Relaxed structures from a DFT study of these cases:
- Al on In's site with added H near the interface of amorphous HfO2 on amorphous In3GaZn2O8
- Al on In's site near the interface of amorphous HfO2 on amorphous In3GaZn2O8

They can include metastable forms and reference structures, such as a clean host or a free molecule. Learned potentials proposed many of the starting structures, and made any amorphous part.

A periodic cell (AlGa10HHf40In29O160Zn20, charge +1), relaxed in r2SCAN:
261
Lattice="11 0 0 0 11 0 0 0 26.6804" pbc="T T T"
O 4.35 5.749 0.338
In 1.72 9.257 0.256
O 5.056 0.018 0.515
Ga 0.844 4.091 0.744
O 3.47 8.271 0.734
In 9.623 1.845 0.943
O 10.514 5.405 0.913
Zn 5.061 1.883 1.077
O 0.395 7.802 1.135
O 7.008 5.305 1.431
Zn 6.9 7.393 1.427
O 7.399 9.666 1.488
O 8.848 7.35 1.609
In 9.61 9.399 1.781
O 0.591 2.626 1.924
O 0.698 10.233 1.896
In 1.891 0.969 1.966
O 1.948 5.067 1.982
In 4.867 9.517 1.961
In 3.658 6.522 2.118
Zn 7.21 0.428 2.28
In 8.888 5.259 2.336
O 3.574 2.178 2.433
Zn 5.912 4.128 2.443
Ga 0.732 6.464 2.406
O 9.229 0.414 2.46
O 6.422 2.284 2.499
O 9.155 3.202 2.774
O 5.387 7.621 2.774
O 3.129 10.429 2.934
Zn 3.029 3.823 3.3
O 2.108 7.353 3.308
O 4.609 5.035 3.482
O 5.77 10.72 3.563
O 10.509 5.915 3.663
In 1.529 9.267 3.679
Zn 4.23 0.875 3.839
Zn 7.738 2.462 3.947
O 10.26 9.104 3.889
In 0.021 3.397 3.993
O 7.895 5.625 4.248
O 0.7 1.282 4.272
In 9.941 0.152 4.482
In 9.225 7.384 4.627
In 5.774 6.579 4.674
O 1.875 3.996 4.806
O 7.997 0.708 4.907
O 7.276 8.099 4.909
In 6.638 9.956 5.327
O 3.486 1.349 5.514
O 7.069 3.118 5.674
O 9.828 3.667 5.66
O 3.835 6.943 5.685
O 1.857 9.403 5.75
Ga 8.125 4.655 5.858
In 1.536 1.041 6.23
In 2.635 5.279 6.254
O 6.336 5.516 6.388
O 4.771 9.732 6.432
O 10.613 0.033 6.509
O 9.957 7.834 6.517
Ga 3.34 8.509 6.509
Ga 4.275 0.472 6.925
In 7.676 1.449 6.908
Zn 5.529 3.632 6.905
Zn 0.271 9.165 6.91
O 7.553 10.373 7.177
O 5.612 1.612 7.411
O 8.821 5.253 7.498
O 3.865 4.298 7.576
O 1.089 5.473 7.594
In 10.622 3.938 7.683
O 0.88 2.189 7.917
Ga 9.231 6.982 7.931
O 2.78 0.24 7.972
O 9.097 2.32 8.09
Zn 6.436 6.057 8.192
O 2.837 8.092 8.243
In 10.334 0.598 8.576
H 4.722 9.853 8.737
O 7.644 7.545 8.753
O 0.417 9.719 8.798
O 6.344 4.074 8.882
Zn 1.535 6.721 9.044
In 7.241 9.66 9.069
Zn 2.175 1.848 9.34
O 10.465 6.986 9.303
Zn 5.548 1.441 9.43
O 5.21 10.391 9.376
In 4.333 4.452 9.627
In 2.406 9.67 9.586
O 7.363 1.176 9.758
In 8.073 3.349 9.771
O 10.088 4.21 9.814
O 5.355 6.507 9.809
O 9.121 10.065 9.823
O 4.009 2.4 9.873
Ga 10.472 8.78 10.298
O 2.881 5.929 10.432
O 10.507 1.204 10.542
O 2.337 0.356 10.796
Ga 9.844 5.878 10.778
O 1.241 8.121 10.758
Al 4.126 7.132 10.92
In 7.1 7.075 11.021
O 1.717 3.004 11.132
O 3.79 8.834 11.143
O 6.703 9.088 11.121
O 8.037 5.257 11.171
In 8.613 0.593 11.341
O 9.206 7.649 11.351
In 10.678 3.035 11.635
Ga 5.175 9.995 11.619
O 8.548 2.707 11.79
Zn 0.778 0.346 11.93
In 3.55 1.881 11.924
O 4.091 4.033 12.046
O 5.388 0.792 12.132
In 2.082 4.82 12.119
O 10.922 5.253 12.166
O 10.741 9.708 12.175
O 5.142 6.771 12.421
In 1.227 8.273 12.848
Zn 8.118 4.228 12.927
In 9.06 8.779 13.143
O 7.989 10.657 13.055
O 10.774 1.484 13.179
Ga 4.984 5.09 13.224
O 2.19 6.455 13.471
O 2.579 0.959 13.557
O 5.115 9.779 13.592
O 6.431 4.157 13.762
O 1.214 3.846 13.919
O 7.611 7.544 13.922
O 10.589 7.51 13.97
Zn 5.773 7.969 13.976
Hf 6.316 0.373 14.224
O 9.282 4.589 14.408
Hf 0.076 5.598 14.407
Zn 3.334 10.35 14.383
Zn 9.751 0.702 14.748
Hf 1.162 1.994 14.715
O 2.229 8.747 14.666
O 4.313 5.297 14.947
O 5.213 1.933 15.037
O 8.021 0.423 15.412
Hf 3.08 6.943 15.392
O 0.451 10.91 15.38
Zn 8.297 6.708 15.511
O 10.426 2.396 15.712
Hf 5.839 3.904 15.743
O 4.854 7.945 15.665
O 1.513 5.781 15.968
O 5.74 10.705 16.091
O 2.463 2.403 16.217
O 10.014 5.966 16.265
O 3.056 10.75 16.302
O 7.497 2.816 16.354
Hf 9.27 3.887 16.43
O 6.956 5.459 16.356
Hf 1.327 9.728 16.7
Hf 4.311 1.234 16.817
O 7.639 7.96 16.986
Hf 5.789 8.919 17.185
Hf 7.791 0.953 17.342
O 4.685 3.407 17.307
O 2.461 7.835 17.286
O 10.776 8.298 17.385
O 0.098 4.102 17.627
Hf 0.616 6.429 17.71
O 9.473 10.7 17.66
Hf 1.98 3.33 17.912
O 8.606 4.65 18.214
O 5.923 1.271 18.271
O 9.211 2.082 18.284
Hf 7.067 6.019 18.332
Hf 9.012 8.821 18.323
O 5.29 7.379 18.409
O 4.477 9.889 18.51
O 7.199 10.035 18.482
O 1.267 10.669 18.484
O 3.348 1.9 18.656
O 2.17 5.165 18.757
O 0.879 2.131 19.132
Hf 10.463 0.563 19.252
O 5.965 4.819 19.33
Hf 5.225 3.003 19.425
Hf 3.591 8.146 19.376
Hf 10.022 3.682 19.457
O 10.657 5.873 19.524
O 8.324 7.2 19.472
O 1.47 7.71 19.736
O 9.993 9.487 19.993
Hf 5.881 10.694 20.02
Hf 2.487 0.679 20.077
O 6.817 2.432 20.476
O 4.506 1.037 20.705
O 9.807 1.944 20.728
O 8.688 4.52 20.741
Hf 1.512 5.775 20.666
O 3.612 6.584 20.668
O 2.704 9.707 20.725
O 5.07 9.034 20.899
O 0.627 0.184 21.012
O 4.292 3.691 21.136
O 0.468 3.993 21.051
Hf 9.274 6.366 21.148
Hf 0.689 9.075 21.192
O 7.322 10.655 21.36
O 2.292 1.929 21.705
O 0.088 6.987 21.89
Hf 7.465 3.471 21.981
Hf 0.31 2.143 22.088
O 8.005 7.631 22.086
Hf 4.396 5.493 22.22
O 6.409 5.203 22.387
Hf 4.14 2.149 22.644
O 2.253 5.636 22.553
Hf 3.896 9.133 22.587
Hf 8.193 9.543 22.663
O 1.953 8.566 22.82
O 10.208 9.408 22.795
O 4.193 0.03 23.106
O 8.862 5.4 23.094
O 6.178 2.354 23.246
O 8.879 2.63 23.275
O 4.797 7.372 23.277
O 4.03 4.052 23.626
O 0.601 0.674 23.727
O 0.428 3.252 23.817
Hf 7.253 6.6 23.805
Hf 1.346 6.873 23.837
O 7.267 8.661 24.269
O 8.608 10.936 24.25
O 3.204 1.832 24.547
Hf 9.72 4.212 24.537
Hf 7.514 1.716 24.684
Hf 10.498 10.257 24.689
O 6.126 0.195 24.923
O 10.926 5.914 24.913
O 3.731 9.202 24.861
O 5.75 5.796 24.999
O 2.799 6.31 25.066
O 0.574 8.508 25.243
Hf 4.121 0.123 25.255
Hf 1.172 1.9 25.269
O 8.052 3.515 25.503
O 8.391 6.283 25.508
Hf 3.867 4.323 25.599
Hf 4.483 7.388 25.596
Hf 7.273 9.902 26.082
O 10.838 0.576 26.2
O 10.606 3.137 26.205
O 9.279 9.159 26.225
O 5.3 3.15 26.346
O 2.18 3.507 26.289
Zn 6.768 4.702 26.303
Hf 10.026 7.116 26.358
O 2.382 0.321 26.51
O 7.923 0.968 26.642
O 6.037 8.296 26.566

A periodic cell (AlGa10HHf40In29O160Zn20, net moment 1 μB), relaxed in r2SCAN:
261
Lattice="11 0 0 0 11 0 0 0 26.6804" pbc="T T T"
O 4.342 5.744 0.324
In 1.723 9.258 0.253
O 5.045 0.016 0.508
Ga 0.843 4.084 0.744
O 3.475 8.268 0.722
In 9.624 1.844 0.949
O 10.511 5.394 0.904
Zn 5.038 1.881 1.086
O 0.411 7.784 1.119
O 7.005 5.313 1.417
Zn 6.905 7.403 1.417
O 7.406 9.654 1.461
O 8.856 7.343 1.58
In 9.604 9.395 1.782
O 0.573 2.617 1.907
O 0.693 10.225 1.881
In 1.876 0.967 2.004
O 1.947 5.049 1.99
In 4.852 9.52 1.964
In 3.663 6.511 2.112
Zn 7.213 0.433 2.233
In 8.882 5.256 2.331
O 3.566 2.172 2.444
Zn 5.917 4.121 2.427
Ga 0.737 6.454 2.401
O 9.226 0.408 2.46
O 6.43 2.284 2.479
O 9.141 3.199 2.78
O 5.39 7.62 2.755
O 3.12 10.418 2.96
Zn 3.03 3.815 3.335
O 2.115 7.346 3.3
O 4.61 5.025 3.461
O 5.787 10.731 3.522
O 10.514 5.902 3.659
In 1.505 9.254 3.677
Zn 4.242 0.868 3.854
O 10.261 9.098 3.884
Zn 7.72 2.444 3.959
In 10.998 3.418 3.996
O 7.892 5.609 4.244
O 0.711 1.301 4.257
In 9.957 0.155 4.49
In 5.805 6.553 4.645
In 9.242 7.374 4.647
O 1.865 3.97 4.845
O 8.016 0.71 4.935
O 7.289 8.089 4.888
In 6.676 9.962 5.285
O 3.521 1.379 5.523
O 7.055 3.103 5.694
O 9.827 3.696 5.684
O 3.868 6.903 5.662
O 1.843 9.293 5.758
Ga 8.107 4.647 5.869
In 1.551 1.182 6.229
In 2.61 5.281 6.277
Ga 3.41 8.527 6.33
O 4.774 9.766 6.3
O 6.32 5.502 6.384
O 10.666 0.06 6.514
O 9.932 7.886 6.539
Ga 4.285 0.455 6.939
In 7.651 1.44 6.949
Zn 5.505 3.62 6.919
Zn 0.276 9.19 6.941
O 7.471 10.369 7.195
O 5.589 1.617 7.472
O 8.797 5.295 7.497
O 3.854 4.32 7.595
In 10.59 3.98 7.712
O 1.098 5.52 7.661
O 2.752 0.275 7.927
O 0.875 2.253 7.945
Ga 9.157 7.042 7.933
O 9.083 2.326 8.115
Zn 6.421 6.068 8.185
O 3.09 8.053 8.204
H 3.91 7.613 8.512
In 10.353 0.583 8.57
O 7.565 7.584 8.753
O 0.561 9.722 8.823
O 6.324 4.157 8.918
In 7.062 9.729 9.096
Zn 1.426 6.641 9.207
O 10.383 6.996 9.303
Zn 2.16 1.899 9.372
Zn 5.444 1.31 9.482
In 4.32 4.465 9.641
In 2.655 9.771 9.555
O 4.976 10.379 9.594
O 7.311 1.161 9.749
O 9.105 10.038 9.724
In 8.028 3.342 9.777
O 10.05 4.232 9.834
O 5.232 6.663 9.757
O 3.995 2.431 9.909
Ga 10.505 8.8 10.255
O 10.489 1.192 10.536
O 2.884 5.898 10.492
O 1.256 8.038 10.681
O 2.358 0.393 10.817
Ga 9.797 5.897 10.808
In 7.083 7.12 10.963
Al 4.095 7.116 11.055
O 1.688 3.004 11.153
O 7.987 5.282 11.189
O 6.713 9.128 11.178
In 8.588 0.558 11.29
O 3.691 8.794 11.339
O 9.189 7.668 11.352
Ga 5.135 10.051 11.541
In 10.644 3.033 11.619
O 8.52 2.696 11.783
Zn 0.78 0.351 11.907
In 3.563 1.89 11.962
O 4.083 4.023 12.102
O 10.805 9.679 12.112
O 5.416 0.84 12.219
In 2.071 4.786 12.168
O 10.906 5.256 12.178
O 5.21 6.732 12.442
In 1.313 8.263 12.776
Zn 8.102 4.226 12.923
In 9.112 8.783 13.134
O 8.086 10.696 13.085
O 10.786 1.49 13.163
Ga 4.996 5.072 13.264
O 2.273 6.466 13.446
O 2.58 0.967 13.584
O 5.126 9.798 13.585
O 6.437 4.13 13.8
O 10.656 7.524 13.935
O 1.199 3.859 13.958
O 7.65 7.609 13.976
Zn 5.808 8.01 13.954
Hf 6.311 0.383 14.209
O 9.262 4.61 14.411
Hf 0.061 5.614 14.406
Zn 3.349 10.342 14.37
Zn 9.713 0.694 14.678
Hf 1.139 1.984 14.722
O 2.232 8.75 14.662
O 4.317 5.291 14.982
O 5.213 1.933 15.07
O 8.006 0.437 15.427
Hf 3.095 6.957 15.388
O 0.423 10.912 15.374
Zn 8.293 6.709 15.525
O 10.388 2.386 15.694
O 4.875 7.944 15.651
Hf 5.831 3.898 15.773
O 1.512 5.813 15.953
O 5.728 10.699 16.093
O 2.447 2.387 16.223
O 10.015 5.975 16.264
O 3.046 10.743 16.297
O 7.492 2.826 16.386
Hf 9.268 3.889 16.423
O 6.954 5.461 16.367
Hf 1.318 9.732 16.678
Hf 4.307 1.214 16.822
O 7.64 7.952 17.008
Hf 5.795 8.921 17.177
Hf 7.795 0.956 17.345
O 4.651 3.41 17.326
O 2.474 7.842 17.292
O 10.779 8.299 17.384
O 0.112 4.098 17.61
Hf 0.625 6.431 17.703
O 9.476 10.698 17.665
Hf 2 3.328 17.912
O 8.62 4.656 18.212
O 5.923 1.27 18.274
O 9.223 2.081 18.287
Hf 7.074 6.021 18.336
Hf 9.016 8.822 18.326
O 5.289 7.379 18.407
O 4.479 9.892 18.507
O 7.202 10.036 18.483
O 1.266 10.668 18.476
O 3.349 1.885 18.66
O 2.176 5.173 18.749
O 0.886 2.134 19.13
Hf 10.471 0.563 19.247
O 5.97 4.813 19.324
Hf 5.225 2.998 19.427
Hf 10.036 3.679 19.448
Hf 3.587 8.146 19.358
O 10.664 5.867 19.518
O 8.333 7.198 19.477
O 1.467 7.709 19.73
O 9.993 9.486 19.997
Hf 5.885 10.693 20.017
Hf 2.49 0.672 20.077
O 6.82 2.432 20.478
O 4.511 1.036 20.706
O 9.816 1.943 20.727
O 8.695 4.511 20.731
Hf 1.518 5.774 20.659
O 3.614 6.588 20.661
O 2.709 9.701 20.717
O 5.078 9.037 20.898
O 0.632 0.179 21.01
O 0.476 3.993 21.047
O 4.284 3.691 21.128
Hf 9.282 6.355 21.145
Hf 0.693 9.072 21.188
O 7.331 10.656 21.352
O 2.296 1.925 21.702
O 0.093 6.982 21.886
Hf 7.476 3.47 21.981
Hf 0.316 2.141 22.088
O 8.015 7.622 22.079
Hf 4.397 5.494 22.213
O 6.41 5.199 22.376
O 2.257 5.635 22.545
Hf 4.143 2.146 22.642
Hf 3.902 9.13 22.581
Hf 8.204 9.537 22.649
O 1.958 8.563 22.811
O 10.218 9.403 22.788
O 4.191 0.029 23.1
O 8.859 5.384 23.081
O 6.182 2.351 23.24
O 8.886 2.62 23.273
O 4.803 7.368 23.267
O 4.034 4.051 23.616
O 0.605 0.673 23.722
O 0.432 3.251 23.811
Hf 7.255 6.594 23.799
Hf 1.347 6.871 23.831
O 7.273 8.657 24.249
O 8.611 10.928 24.238
O 3.209 1.834 24.543
Hf 9.723 4.206 24.536
Hf 7.517 1.708 24.679
Hf 10.501 10.251 24.686
O 3.736 9.198 24.85
O 6.126 0.189 24.915
O 10.928 5.908 24.902
O 5.751 5.788 24.989
O 2.8 6.305 25.051
O 0.581 8.504 25.232
Hf 4.119 0.12 25.254
Hf 1.172 1.892 25.273
O 8.044 3.513 25.49
O 8.398 6.275 25.49
Hf 3.865 4.315 25.59
Hf 4.483 7.383 25.592
Hf 7.28 9.89 26.063
O 10.832 0.57 26.19
O 10.601 3.129 26.192
O 9.285 9.149 26.205
O 5.293 3.141 26.343
O 2.174 3.51 26.277
Zn 6.762 4.694 26.298
Hf 10.03 7.113 26.352
O 2.378 0.321 26.499
O 6.049 8.284 26.534
O 7.926 0.961 26.632

A periodic cell (AlGa10HHf40In29O160Zn20, charge +1), relaxed in r2SCAN:
261
Lattice="11 0 0 0 11 0 0 0 26.6804" pbc="T T T"
O 4.343 5.75 0.336
In 1.714 9.253 0.259
O 5.04 0.027 0.526
Ga 0.838 4.085 0.749
O 3.468 8.272 0.734
O 10.505 5.397 0.927
In 9.627 1.84 0.956
Zn 5.034 1.891 1.091
O 0.396 7.793 1.133
O 7.003 5.31 1.432
Zn 6.895 7.399 1.429
O 7.402 9.657 1.475
O 8.844 7.345 1.604
In 9.596 9.397 1.79
O 0.575 2.616 1.927
O 0.681 10.229 1.898
In 1.882 0.962 1.97
O 1.94 5.058 1.989
In 4.851 9.518 1.966
In 3.652 6.52 2.118
Zn 7.194 0.443 2.217
O 3.557 2.171 2.445
Zn 5.905 4.132 2.437
In 8.875 5.257 2.352
Ga 0.721 6.455 2.41
O 9.209 0.415 2.48
O 6.417 2.292 2.503
O 9.135 3.198 2.804
O 5.38 7.62 2.775
O 3.11 10.421 2.95
Zn 3.015 3.818 3.31
O 2.099 7.346 3.308
O 4.599 5.029 3.481
O 5.774 10.735 3.532
O 10.495 5.925 3.674
In 1.504 9.257 3.683
Zn 4.218 0.861 3.857
O 10.24 9.1 3.897
Zn 7.707 2.429 3.977
In 10.992 3.393 4.005
O 0.673 1.288 4.288
O 7.876 5.617 4.268
In 9.921 0.146 4.502
In 5.769 6.564 4.678
In 9.214 7.381 4.655
O 1.848 3.991 4.809
O 7.262 8.092 4.923
O 7.984 0.697 4.971
In 6.623 9.958 5.304
O 3.486 1.364 5.523
O 7.049 3.1 5.713
O 9.819 3.702 5.683
O 3.828 6.923 5.673
O 1.813 9.34 5.755
Ga 8.099 4.645 5.881
In 1.524 1.092 6.239
In 2.592 5.292 6.244
O 4.728 9.75 6.317
O 6.302 5.502 6.414
O 10.604 0.029 6.521
Ga 3.338 8.512 6.455
O 9.897 7.865 6.556
Ga 4.264 0.448 6.936
Zn 5.477 3.625 6.871
In 7.621 1.42 6.986
Zn 0.253 9.167 6.952
O 7.411 10.348 7.228
O 5.561 1.626 7.465
O 3.815 4.263 7.542
O 8.774 5.264 7.525
O 1.089 5.486 7.633
In 10.592 3.955 7.706
O 2.735 0.257 7.927
O 0.846 2.208 7.932
Ga 9.164 7.004 7.965
O 9.062 2.338 8.108
Zn 6.434 6.072 8.226
O 2.935 8.049 8.22
In 10.304 0.578 8.573
H 4.323 7.397 8.819
O 0.494 9.746 8.827
O 7.598 7.509 8.87
O 6.249 4.262 9.043
Zn 1.512 6.75 9.067
In 7.026 9.604 9.099
O 10.426 6.996 9.293
Zn 2.125 1.819 9.359
Zn 5.439 1.254 9.475
O 5.005 7.001 9.45
In 2.627 9.712 9.528
In 4.201 4.367 9.593
O 4.987 10.335 9.606
O 7.3 1.267 9.746
O 9.048 10.029 9.746
In 8.006 3.384 9.788
O 10.059 4.217 9.822
O 3.967 2.352 9.876
Ga 10.522 8.814 10.263
O 10.474 1.173 10.538
O 2.933 5.862 10.473
O 1.289 8.042 10.657
O 2.358 0.344 10.8
Ga 9.882 5.893 10.782
Al 4.079 7.146 11.003
O 1.697 2.989 11.13
O 8.062 5.298 11.199
O 6.694 9.107 11.19
In 8.548 0.567 11.269
In 7.252 7.165 11.254
O 9.317 7.683 11.403
O 3.668 8.79 11.427
In 10.653 3.019 11.6
Ga 5.117 10.035 11.557
O 8.533 2.698 11.783
Zn 0.795 0.365 11.91
In 3.563 1.857 11.941
O 4.088 3.974 12.075
O 10.871 9.685 12.118
O 5.424 0.819 12.209
In 2.09 4.771 12.159
O 10.944 5.245 12.175
O 5.286 6.66 12.263
In 1.393 8.273 12.747
Zn 8.149 4.21 12.929
O 8.105 10.674 13.071
O 10.811 1.508 13.165
Ga 5.022 5.042 13.199
In 9.223 8.831 13.192
O 2.331 6.469 13.417
O 2.595 0.956 13.575
O 5.162 9.787 13.597
O 6.464 4.126 13.765
O 7.675 7.535 13.805
O 1.237 3.867 13.96
O 10.724 7.542 13.955
Zn 5.85 8.012 13.964
Hf 6.334 0.387 14.208
O 9.283 4.638 14.411
Hf 0.095 5.619 14.406
Zn 3.378 10.345 14.376
Zn 9.743 0.725 14.692
Hf 1.171 1.991 14.72
O 2.273 8.747 14.656
O 4.364 5.311 14.917
O 5.231 1.937 15.052
O 8.032 0.438 15.411
Hf 3.124 6.959 15.375
O 0.446 10.915 15.369
Zn 8.296 6.693 15.465
O 4.915 7.936 15.636
O 10.42 2.405 15.69
Hf 5.854 3.9 15.744
O 1.542 5.817 15.946
O 5.754 10.711 16.09
O 2.474 2.4 16.223
O 6.978 5.466 16.341
O 10.038 5.986 16.256
O 3.071 10.755 16.294
O 7.515 2.829 16.36
Hf 9.288 3.902 16.424
Hf 1.345 9.735 16.677
Hf 4.328 1.231 16.818
O 7.671 7.975 16.937
Hf 5.816 8.931 17.176
Hf 7.81 0.961 17.336
O 4.693 3.416 17.307
O 2.505 7.847 17.286
O 10.806 8.306 17.374
O 0.122 4.108 17.612
Hf 0.646 6.438 17.7
O 9.486 10.705 17.656
Hf 2.004 3.332 17.914
O 8.628 4.658 18.207
O 5.943 1.275 18.272
O 9.233 2.086 18.281
Hf 7.082 6.022 18.319
Hf 9.035 8.822 18.303
O 5.316 7.384 18.395
O 4.495 9.893 18.505
O 7.214 10.027 18.475
O 1.283 10.676 18.47
O 3.369 1.901 18.659
O 2.189 5.175 18.748
O 0.897 2.135 19.128
Hf 10.482 0.565 19.244
O 5.988 4.82 19.32
Hf 5.243 3.004 19.426
Hf 10.043 3.684 19.45
Hf 3.604 8.146 19.358
O 10.672 5.875 19.513
O 8.337 7.206 19.453
O 1.482 7.711 19.724
O 10.012 9.484 19.979
Hf 5.897 10.692 20.017
Hf 2.504 0.676 20.073
O 6.832 2.437 20.481
O 4.522 1.034 20.706
O 9.827 1.946 20.724
O 8.704 4.518 20.734
Hf 1.525 5.779 20.658
O 3.626 6.587 20.66
O 2.719 9.703 20.715
O 5.087 9.038 20.899
O 0.643 0.182 21.006
O 0.487 3.995 21.044
O 4.303 3.692 21.132
Hf 9.284 6.367 21.134
Hf 0.701 9.075 21.183
O 7.344 10.657 21.351
O 2.306 1.927 21.702
O 0.095 6.987 21.882
Hf 7.482 3.476 21.985
Hf 0.326 2.145 22.085
O 8.014 7.627 22.078
Hf 4.4 5.494 22.217
O 6.414 5.201 22.384
O 2.261 5.641 22.547
Hf 4.15 2.147 22.645
Hf 3.906 9.133 22.582
Hf 8.204 9.539 22.656
O 1.961 8.565 22.813
O 10.216 9.41 22.788
O 4.2 0.03 23.107
O 8.866 5.391 23.086
O 6.188 2.353 23.247
O 8.885 2.624 23.281
O 4.805 7.371 23.273
O 4.035 4.051 23.623
O 0.606 0.674 23.725
O 0.432 3.253 23.817
Hf 7.257 6.594 23.8
Hf 1.347 6.874 23.833
O 7.276 8.654 24.261
O 8.609 10.928 24.254
Hf 9.72 4.212 24.54
O 3.208 1.832 24.551
Hf 7.519 1.712 24.686
Hf 10.504 10.255 24.686
O 6.128 0.192 24.933
O 10.931 5.912 24.916
O 3.735 9.2 24.858
O 5.753 5.795 24.998
O 2.8 6.307 25.059
O 0.58 8.508 25.239
Hf 4.121 0.12 25.26
Hf 1.171 1.9 25.27
O 8.049 3.512 25.504
O 8.397 6.271 25.501
Hf 3.863 4.321 25.597
Hf 4.483 7.386 25.593
Hf 7.282 9.887 26.07
O 10.834 0.576 26.197
O 10.603 3.135 26.206
O 9.286 9.151 26.222
O 2.177 3.505 26.293
Zn 6.767 4.701 26.304
O 5.294 3.155 26.359
Hf 10.024 7.111 26.362
O 2.375 0.316 26.511
O 6.039 8.293 26.555
O 7.923 0.964 26.655
